Relaxed structures from a DFT study of Cd on Rh's site at the top of the slip by 1/6[11-2] on (111) in Rh (Fm-3m)

They can include metastable forms and reference structures, such as a clean host or a free molecule. Learned potentials proposed many of the starting structures, and made any amorphous part.

A guest at one site (CdRh119), relaxed in r2SCAN with the slip held:
120
Lattice="8.0634 -4.6554 0 0 9.3109 0 -0.5913 1.2104 22.0072" pbc="T T T"
Rh 5.377 -1.553 1.064
Rh 1.344 0.776 1.062
Rh 4.031 0.776 1.064
Rh 6.719 0.775 1.064
Rh -0.001 3.104 1.064
Rh 2.687 3.104 1.065
Rh 5.376 3.104 1.064
Rh 1.344 5.432 1.064
Rh 4.031 5.432 1.063
Rh 6.72 5.431 1.063
Rh -0.001 7.759 1.062
Rh 2.688 7.759 1.065
Rh 4.031 -0.777 3.253
Rh 6.717 -0.774 3.262
Rh 0 1.553 3.252
Rh 2.687 1.552 3.258
Rh 5.375 1.553 3.252
Rh 1.343 3.879 3.253
Rh 4.033 3.879 3.252
Rh 6.722 3.88 3.26
Rh 0 6.207 3.255
Rh 2.688 6.206 3.262
Rh 5.376 6.207 3.255
Rh 1.345 8.534 3.252
Rh 2.688 0 5.45
Rh 5.384 -0.003 5.439
Rh 4.033 2.328 5.448
Rh 6.718 2.323 5.449
Rh 2.69 4.664 5.438
Rh 5.371 4.656 5.449
Rh -0.012 9.304 5.431
Rh 6.721 -2.331 5.453
Rh 1.344 2.328 5.45
Rh 0.005 4.653 5.451
Rh 1.343 6.986 5.453
Rh 4.032 6.989 5.451
Rh 5.379 -1.55 7.641
Rh 1.322 0.764 7.599
Rh 4.05 0.764 7.616
Rh 6.722 0.774 7.639
Rh 2.686 3.126 7.614
Rh 5.365 3.098 7.649
Rh 1.347 5.434 7.64
Rh 4.032 5.434 7.638
Rh 6.718 5.427 7.638
Rh -0.004 7.759 7.638
Rh 0.01 3.101 7.653
Rh 2.69 7.769 7.653
Rh 4.048 -0.825 9.838
Rh 6.712 -0.772 9.832
Rh -0.045 1.557 9.824
Rh 5.425 1.554 9.835
Rh 1.31 3.918 9.837
Rh 4.058 3.922 9.834
Rh 6.722 3.881 9.827
Rh 0.002 6.21 9.828
Rh 2.687 6.199 9.83
Rh 5.378 6.208 9.828
Rh 1.326 8.493 9.826
Cd 2.694 1.555 9.881
Rh 4.786 -1.901 12.122
Rh 7.473 -1.89 12.114
Rh 0.762 0.44 12.098
Rh 6.126 0.437 12.118
Rh 4.77 2.754 12.112
Rh 7.47 2.762 12.113
Rh 0.747 5.094 12.123
Rh 3.441 5.087 12.116
Rh 6.128 5.088 12.113
Rh 2.099 7.418 12.115
Rh 3.468 0.396 12.186
Rh 2.078 2.804 12.184
Rh 7.474 -3.446 14.296
Rh 3.441 -1.128 14.323
Rh 6.127 -1.12 14.302
Rh 2.096 1.21 14.301
Rh 4.791 1.214 14.316
Rh 7.47 1.214 14.303
Rh 0.744 3.543 14.323
Rh 3.446 3.541 14.316
Rh 6.129 3.539 14.299
Rh 2.094 5.866 14.302
Rh 4.786 5.862 14.303
Rh 0.753 8.196 14.296
Rh 6.129 -2.671 16.493
Rh 2.094 -0.342 16.496
Rh 4.787 -0.342 16.498
Rh 7.472 -0.342 16.49
Rh 0.752 1.985 16.496
Rh 3.44 1.986 16.497
Rh 6.129 1.988 16.497
Rh 2.097 4.316 16.499
Rh 4.787 4.314 16.497
Rh 7.471 4.314 16.49
Rh 0.752 6.643 16.492
Rh 3.44 6.641 16.491
Rh 4.784 -1.894 18.686
Rh 7.471 -1.892 18.686
Rh 0.752 0.434 18.685
Rh 3.44 0.434 18.688
Rh 6.128 0.435 18.69
Rh 2.097 2.762 18.688
Rh 4.785 2.763 18.686
Rh 7.473 2.763 18.687
Rh 0.752 5.091 18.686
Rh 3.441 5.09 18.689
Rh 6.129 5.09 18.688
Rh 2.097 7.417 18.688
Rh 7.472 -3.445 20.879
Rh 3.441 -1.117 20.88
Rh 6.129 -1.117 20.879
Rh 2.096 1.211 20.877
Rh 4.784 1.211 20.882
Rh 7.472 1.211 20.879
Rh 0.753 3.539 20.877
Rh 3.439 3.537 20.879
Rh 6.128 3.538 20.879
Rh 2.096 5.865 20.879
Rh 4.785 5.866 20.88
Rh 0.753 8.193 20.88

A guest at one site (CdRh119), relaxed in r2SCAN with the slip held:
120
Lattice="8.0634 -4.6554 0 0 9.3109 0 -0.5913 1.2104 22.0072" pbc="T T T"
Rh 5.373 -1.551 1.067
Rh 1.344 0.776 1.06
Rh 4.032 0.777 1.057
Rh 6.72 0.776 1.062
Rh -0.001 3.104 1.057
Rh 2.689 3.104 1.058
Rh 5.378 3.105 1.068
Rh 1.344 5.43 1.067
Rh 4.032 5.431 1.061
Rh 6.719 5.432 1.056
Rh 0 7.758 1.056
Rh 2.687 7.757 1.057
Rh 4.04 -0.78 3.242
Rh -0.001 1.553 3.25
Rh 1.345 3.889 3.242
Rh 6.711 3.874 3.24
Rh 1.344 8.535 3.249
Rh 6.724 -0.777 3.257
Rh 5.373 1.549 3.257
Rh 2.688 1.551 3.251
Rh 4.028 3.878 3.258
Rh -0.001 6.211 3.256
Rh 2.689 6.211 3.257
Rh 5.378 6.205 3.256
Rh 2.71 -0.013 5.411
Rh 5.379 -0.005 5.45
Rh 6.716 2.326 5.449
Rh 1.344 2.357 5.41
Rh 2.686 4.661 5.449
Rh 5.373 4.653 5.449
Rh -0.026 9.295 5.406
Rh 6.73 -2.333 5.461
Rh 4.022 2.322 5.462
Rh 0.002 4.659 5.45
Rh 1.345 6.994 5.461
Rh 4.036 6.984 5.451
Rh 6.72 0.775 7.645
Rh 5.376 3.104 7.645
Rh 1.345 5.431 7.649
Rh 4.03 5.432 7.645
Rh 6.675 5.431 7.645
Rh -0.022 7.721 7.647
Rh 5.376 -1.551 7.65
Cd 1.34 0.774 7.656
Rh 4.074 0.777 7.653
Rh -0.017 3.14 7.651
Rh 2.709 3.139 7.652
Rh 2.71 7.726 7.654
Rh 4.02 -0.766 9.833
Rh 6.715 -0.779 9.841
Rh 5.386 1.556 9.834
Rh 1.347 3.866 9.832
Rh 4.042 3.887 9.835
Rh 6.726 3.884 9.819
Rh -0.003 6.199 9.834
Rh 2.684 6.205 9.842
Rh 5.368 6.209 9.833
Rh -0.028 1.562 9.891
Rh 2.722 1.572 9.892
Rh 1.339 8.504 9.894
Rh 4.786 -1.891 12.116
Rh 7.468 -1.885 12.138
Rh 0.761 0.441 12.129
Rh 3.441 0.425 12.134
Rh 6.124 0.439 12.118
Rh 2.088 2.767 12.134
Rh 4.777 2.759 12.115
Rh 7.475 2.762 12.109
Rh 0.754 5.091 12.116
Rh 3.442 5.083 12.118
Rh 6.13 5.092 12.109
Rh 2.103 7.409 12.138
Rh 7.471 -3.447 14.306
Rh 3.441 -1.12 14.308
Rh 6.127 -1.115 14.302
Rh 2.097 1.211 14.309
Rh 4.785 1.211 14.303
Rh 7.472 1.212 14.298
Rh 0.751 3.54 14.308
Rh 3.442 3.539 14.303
Rh 6.129 3.539 14.296
Rh 2.098 5.865 14.303
Rh 4.785 5.865 14.298
Rh 0.75 8.192 14.305
Rh 6.127 -2.669 16.49
Rh 2.097 -0.342 16.492
Rh 4.784 -0.341 16.495
Rh 7.472 -0.339 16.49
Rh 0.753 1.986 16.493
Rh 3.442 1.987 16.491
Rh 6.129 1.987 16.489
Rh 2.096 4.313 16.493
Rh 4.785 4.314 16.49
Rh 7.47 4.313 16.489
Rh 0.753 6.641 16.492
Rh 3.441 6.641 16.491
Rh 4.785 -1.893 18.684
Rh 7.473 -1.893 18.682
Rh 0.752 0.435 18.682
Rh 3.44 0.435 18.686
Rh 6.128 0.435 18.686
Rh 2.096 2.761 18.683
Rh 4.784 2.762 18.685
Rh 7.472 2.762 18.684
Rh 0.753 5.091 18.684
Rh 3.441 5.09 18.686
Rh 6.128 5.09 18.683
Rh 2.097 7.417 18.685
Rh 7.472 -3.445 20.875
Rh 3.441 -1.118 20.877
Rh 6.128 -1.117 20.877
Rh 2.096 1.211 20.875
Rh 4.785 1.21 20.877
Rh 7.473 1.211 20.877
Rh 0.753 3.538 20.875
Rh 3.441 3.538 20.877
Rh 6.127 3.538 20.876
Rh 2.096 5.866 20.877
Rh 4.784 5.865 20.876
Rh 0.752 8.193 20.876

A guest at one site (CdRh119), relaxed in r2SCAN with the slip held:
120
Lattice="8.0634 -4.6554 0 0 9.3109 0 -0.5913 1.2104 22.0072" pbc="T T T"
Rh 4.039 0.771 1.046
Rh 1.344 5.441 1.046
Rh 6.712 5.427 1.046
Rh 5.378 -1.555 1.061
Rh 1.344 0.775 1.053
Rh 6.724 0.775 1.062
Rh -0.001 3.104 1.054
Rh 2.689 3.104 1.055
Rh 5.373 3.1 1.062
Rh 4.027 5.431 1.062
Rh -0.002 7.763 1.062
Rh 2.69 7.763 1.062
Rh -0.025 1.537 3.211
Rh 2.712 1.538 3.212
Rh 1.344 3.91 3.211
Rh 4.037 -0.777 3.256
Rh 6.729 -0.781 3.264
Rh 5.379 1.547 3.257
Rh 4.023 3.874 3.265
Rh 6.714 3.879 3.255
Rh 0.001 6.213 3.256
Rh 2.686 6.212 3.256
Rh 5.372 6.203 3.255
Rh 1.344 8.545 3.265
Rh 6.676 -2.327 5.457
Rh 2.711 -0.038 5.457
Rh 5.376 0 5.458
Cd 1.342 2.326 5.454
Rh 4.074 2.328 5.459
Rh 6.719 2.329 5.458
Rh -0.022 4.694 5.456
Rh 2.709 4.692 5.458
Rh 5.375 4.655 5.457
Rh 1.344 6.983 5.458
Rh 4.033 6.982 5.458
Rh -0.021 9.273 5.457
Rh 4.022 0.78 7.646
Rh 1.343 5.422 7.646
Rh 6.728 5.437 7.645
Rh 5.372 -1.546 7.655
Rh 1.344 0.749 7.7
Rh 6.714 0.776 7.656
Rh -0.022 3.116 7.699
Rh 2.714 3.119 7.699
Rh 5.379 3.108 7.655
Rh 4.036 5.432 7.655
Rh 0.002 7.754 7.655
Rh 2.686 7.754 7.656
Rh 4.028 -0.775 9.836
Rh -0.006 1.549 9.849
Rh 2.689 1.549 9.847
Rh 5.374 1.556 9.839
Rh 1.342 3.881 9.847
Rh 6.723 3.88 9.836
Rh -0.002 6.204 9.836
Rh 2.691 6.204 9.838
Rh 5.378 6.21 9.835
Rh 6.715 -0.768 9.856
Rh 4.037 3.883 9.854
Rh 1.349 8.527 9.855
Rh 4.785 -1.894 12.116
Rh 7.472 -1.893 12.125
Rh 0.753 0.434 12.125
Rh 3.442 0.434 12.122
Rh 6.127 0.433 12.114
Rh 2.095 2.762 12.121
Rh 4.786 2.762 12.121
Rh 7.471 2.763 12.116
Rh 0.753 5.091 12.122
Rh 3.44 5.091 12.121
Rh 6.128 5.09 12.115
Rh 2.094 7.417 12.114
Rh 7.471 -3.446 14.3
Rh 3.44 -1.117 14.297
Rh 6.127 -1.117 14.3
Rh 2.098 1.21 14.301
Rh 4.784 1.211 14.301
Rh 7.472 1.21 14.296
Rh 0.753 3.538 14.301
Rh 3.441 3.539 14.3
Rh 6.129 3.538 14.298
Rh 2.097 5.865 14.3
Rh 4.784 5.866 14.3
Rh 0.753 8.193 14.302
Rh 6.128 -2.669 16.488
Rh 2.097 -0.342 16.489
Rh 4.785 -0.342 16.489
Rh 7.473 -0.341 16.486
Rh 0.752 1.987 16.487
Rh 3.44 1.987 16.49
Rh 6.129 1.986 16.488
Rh 2.096 4.314 16.488
Rh 4.784 4.314 16.489
Rh 7.472 4.314 16.489
Rh 0.752 6.642 16.489
Rh 3.44 6.642 16.489
Rh 4.784 -1.894 18.681
Rh 7.472 -1.894 18.68
Rh 0.753 0.435 18.681
Rh 3.441 0.434 18.682
Rh 6.128 0.435 18.681
Rh 2.096 2.762 18.679
Rh 4.785 2.762 18.682
Rh 7.472 2.763 18.681
Rh 0.753 5.09 18.681
Rh 3.441 5.09 18.682
Rh 6.127 5.09 18.681
Rh 2.096 7.419 18.681
Rh 7.472 -3.446 20.869
Rh 3.44 -1.118 20.874
Rh 6.128 -1.116 20.869
Rh 2.096 1.209 20.869
Rh 4.783 1.211 20.88
Rh 7.471 1.21 20.869
Rh 0.753 3.539 20.873
Rh 3.441 3.539 20.869
Rh 6.129 3.538 20.874
Rh 2.097 5.866 20.869
Rh 4.786 5.867 20.88
Rh 0.753 8.192 20.88

A guest at one site (CdRh119), relaxed in r2SCAN with the slip held:
120
Lattice="8.0634 -4.6554 0 0 9.3109 0 -0.5913 1.2104 22.0072" pbc="T T T"
Rh 1.32 0.761 1.018
Rh 4.055 0.762 1.018
Rh 2.688 3.133 1.017
Rh 5.382 -1.552 1.06
Rh 6.723 0.771 1.061
Rh 0.01 3.098 1.069
Rh 5.366 3.098 1.07
Rh 1.346 5.436 1.06
Rh 4.03 5.436 1.06
Rh 6.715 5.428 1.06
Rh -0.006 7.758 1.06
Rh 2.688 7.769 1.069
Rh 4.054 -0.814 3.262
Rh 6.719 -0.776 3.262
Rh -0.045 1.551 3.261
Cd 2.689 1.553 3.262
Rh 5.421 1.552 3.263
Rh 1.321 3.917 3.261
Rh 4.055 3.918 3.262
Rh 6.72 3.879 3.262
Rh 0 6.207 3.262
Rh 2.687 6.207 3.262
Rh 5.375 6.207 3.262
Rh 1.321 8.497 3.261
Rh 6.717 -2.323 5.464
Rh 2.688 -0.03 5.508
Rh 5.366 0.005 5.456
Rh 1.321 2.342 5.506
Rh 4.055 2.341 5.509
Rh 6.723 2.332 5.465
Rh 2.688 4.645 5.455
Rh -0.006 4.656 5.463
Rh 5.381 4.656 5.465
Rh 1.346 6.98 5.464
Rh 4.03 6.978 5.464
Rh 0.009 9.316 5.455
Rh 5.371 -1.552 7.654
Rh 1.345 0.776 7.662
Rh 4.032 0.775 7.662
Rh 6.716 0.779 7.655
Rh -0.009 3.108 7.67
Rh 2.687 3.105 7.662
Rh 5.386 3.11 7.671
Rh 1.342 5.427 7.653
Rh 4.033 5.426 7.654
Rh 6.723 5.435 7.655
Rh 2.687 7.748 7.671
Rh 0.005 7.76 7.654
Rh 4.033 -0.777 9.843
Rh 6.72 -0.777 9.833
Rh -0.001 1.551 9.843
Rh 2.688 1.552 9.838
Rh 5.376 1.552 9.843
Rh 1.344 3.881 9.842
Rh 4.032 3.88 9.844
Rh 6.72 3.881 9.832
Rh 0.001 6.207 9.838
Rh 2.686 6.207 9.833
Rh 5.375 6.208 9.839
Rh 1.343 8.535 9.844
Rh 4.784 -1.894 12.116
Rh 7.472 -1.892 12.116
Rh 0.752 0.434 12.117
Rh 3.44 0.434 12.116
Rh 6.129 0.434 12.117
Rh 2.096 2.761 12.116
Rh 4.785 2.763 12.116
Rh 7.472 2.762 12.114
Rh 0.752 5.091 12.116
Rh 3.441 5.091 12.116
Rh 6.128 5.089 12.115
Rh 2.097 7.417 12.118
Rh 7.471 -3.445 14.297
Rh 3.44 -1.118 14.298
Rh 6.129 -1.117 14.297
Rh 2.096 1.211 14.295
Rh 4.784 1.21 14.298
Rh 7.472 1.211 14.298
Rh 0.754 3.538 14.295
Rh 3.439 3.538 14.295
Rh 6.128 3.538 14.297
Rh 2.097 5.866 14.296
Rh 4.785 5.866 14.298
Rh 0.753 8.193 14.297
Rh 6.128 -2.67 16.486
Rh 2.096 -0.342 16.485
Rh 4.785 -0.341 16.486
Rh 7.472 -0.342 16.485
Rh 0.753 1.986 16.484
Rh 3.44 1.986 16.483
Rh 6.129 1.986 16.486
Rh 2.097 4.314 16.485
Rh 4.784 4.314 16.486
Rh 7.471 4.314 16.485
Rh 0.753 6.643 16.486
Rh 3.44 6.643 16.485
Rh 4.784 -1.894 18.679
Rh 7.472 -1.892 18.674
Rh 0.752 0.433 18.674
Rh 3.44 0.433 18.674
Rh 6.127 0.436 18.684
Rh 2.097 2.763 18.677
Rh 4.785 2.763 18.674
Rh 7.472 2.762 18.679
Rh 0.752 5.09 18.674
Rh 3.441 5.09 18.674
Rh 6.13 5.091 18.684
Rh 2.097 7.417 18.684
Rh 7.464 -3.45 20.859
Rh 3.442 -1.113 20.875
Rh 6.131 -1.121 20.874
Rh 2.097 1.21 20.866
Rh 4.792 1.206 20.858
Rh 7.477 1.21 20.874
Rh 0.752 3.539 20.867
Rh 3.441 3.538 20.867
Rh 6.126 3.534 20.874
Rh 2.097 5.875 20.858
Rh 4.78 5.865 20.874
Rh 0.751 8.198 20.874

A guest at one site (CdRh119), relaxed in r2SCAN with the slip held:
120
Lattice="8.0634 -4.6554 0 0 9.3109 0 -0.5913 1.2104 22.0072" pbc="T T T"
Rh 5.376 -1.551 1.067
Cd 1.344 0.775 1.067
Rh 4.076 0.776 1.067
Rh 6.72 0.776 1.066
Rh -0.023 3.141 1.067
Rh 2.71 3.141 1.067
Rh 5.376 3.104 1.067
Rh 1.344 5.432 1.066
Rh 4.031 5.431 1.067
Rh 6.675 5.432 1.066
Rh -0.022 7.722 1.067
Rh 2.71 7.721 1.068
Rh 4.022 -0.771 3.259
Rh 6.713 -0.775 3.268
Rh -0.024 1.566 3.311
Rh 2.714 1.567 3.311
Rh 5.379 1.556 3.268
Rh 1.343 3.869 3.259
Rh 4.037 3.88 3.269
Rh 6.728 3.885 3.26
Rh 0.002 6.203 3.268
Rh 2.686 6.202 3.269
Rh 5.372 6.212 3.267
Rh 1.344 8.506 3.312
Rh 6.711 -2.324 5.478
Rh 2.689 -0.001 5.47
Rh 5.373 0.004 5.463
Rh 1.344 2.328 5.47
Rh 4.04 2.333 5.478
Rh 6.724 2.328 5.463
Rh -0.002 4.651 5.462
Rh 2.69 4.651 5.463
Rh 5.378 4.659 5.462
Rh 1.343 6.974 5.478
Rh 4.027 6.984 5.463
Rh -0.001 9.311 5.471
Rh 5.377 -1.553 7.649
Rh 5.373 3.102 7.649
Rh 1.344 5.433 7.649
Rh 1.344 0.776 7.655
Rh 4.033 0.775 7.66
Rh 6.72 0.776 7.655
Rh 0.001 3.105 7.658
Rh 2.688 3.105 7.66
Rh 4.031 5.431 7.655
Rh 6.719 5.43 7.66
Rh -0.002 7.758 7.659
Rh 2.689 7.759 7.659
Rh 4.031 -0.777 9.837
Rh 6.718 -0.776 9.835
Rh 0.002 1.552 9.836
Rh 2.688 1.552 9.836
Rh 5.376 1.553 9.837
Rh 1.342 3.879 9.836
Rh 4.033 3.88 9.838
Rh 6.72 3.881 9.836
Rh 0.001 6.206 9.837
Rh 2.688 6.206 9.836
Rh 5.375 6.208 9.836
Rh 1.344 8.535 9.836
Rh 4.785 -1.893 12.113
Rh 7.472 -1.894 12.11
Rh 0.751 0.435 12.11
Rh 3.441 0.435 12.115
Rh 6.129 0.435 12.112
Rh 2.097 2.762 12.112
Rh 4.784 2.762 12.114
Rh 7.472 2.762 12.113
Rh 0.753 5.09 12.113
Rh 3.44 5.09 12.112
Rh 6.128 5.09 12.113
Rh 2.097 7.418 12.113
Rh 7.472 -3.445 14.292
Rh 3.441 -1.118 14.294
Rh 6.127 -1.117 14.294
Rh 2.096 1.211 14.292
Rh 4.785 1.21 14.294
Rh 7.473 1.211 14.294
Rh 0.753 3.538 14.292
Rh 3.442 3.539 14.294
Rh 6.127 3.538 14.293
Rh 2.096 5.867 14.293
Rh 4.784 5.865 14.294
Rh 0.753 8.193 14.293
Rh 6.128 -2.668 16.478
Rh 2.096 -0.343 16.478
Rh 4.783 -0.34 16.489
Rh 7.471 -0.342 16.478
Rh 0.753 1.987 16.482
Rh 3.441 1.987 16.478
Rh 6.128 1.986 16.483
Rh 2.097 4.314 16.478
Rh 4.786 4.315 16.489
Rh 7.472 4.313 16.478
Rh 0.753 6.641 16.488
Rh 3.44 6.642 16.483
Rh 4.787 -1.897 18.679
Rh 7.471 -1.893 18.672
Rh 0.753 0.434 18.671
Rh 3.449 0.43 18.663
Rh 6.133 0.434 18.679
Rh 2.097 2.762 18.671
Rh 4.782 2.759 18.679
Rh 7.471 2.767 18.679
Rh 0.753 5.1 18.663
Rh 3.436 5.089 18.679
Rh 6.12 5.085 18.663
Rh 2.098 7.422 18.68
Rh 7.447 -3.459 20.83
Rh 2.12 1.198 20.831
Rh 0.753 3.567 20.83
Rh 3.446 -1.118 20.873
Rh 6.138 -1.123 20.882
Rh 4.788 1.206 20.873
Rh 7.474 1.215 20.872
Rh 3.431 3.533 20.882
Rh 6.123 3.538 20.872
Rh 2.095 5.87 20.873
Rh 4.78 5.862 20.873
Rh 0.753 8.204 20.882
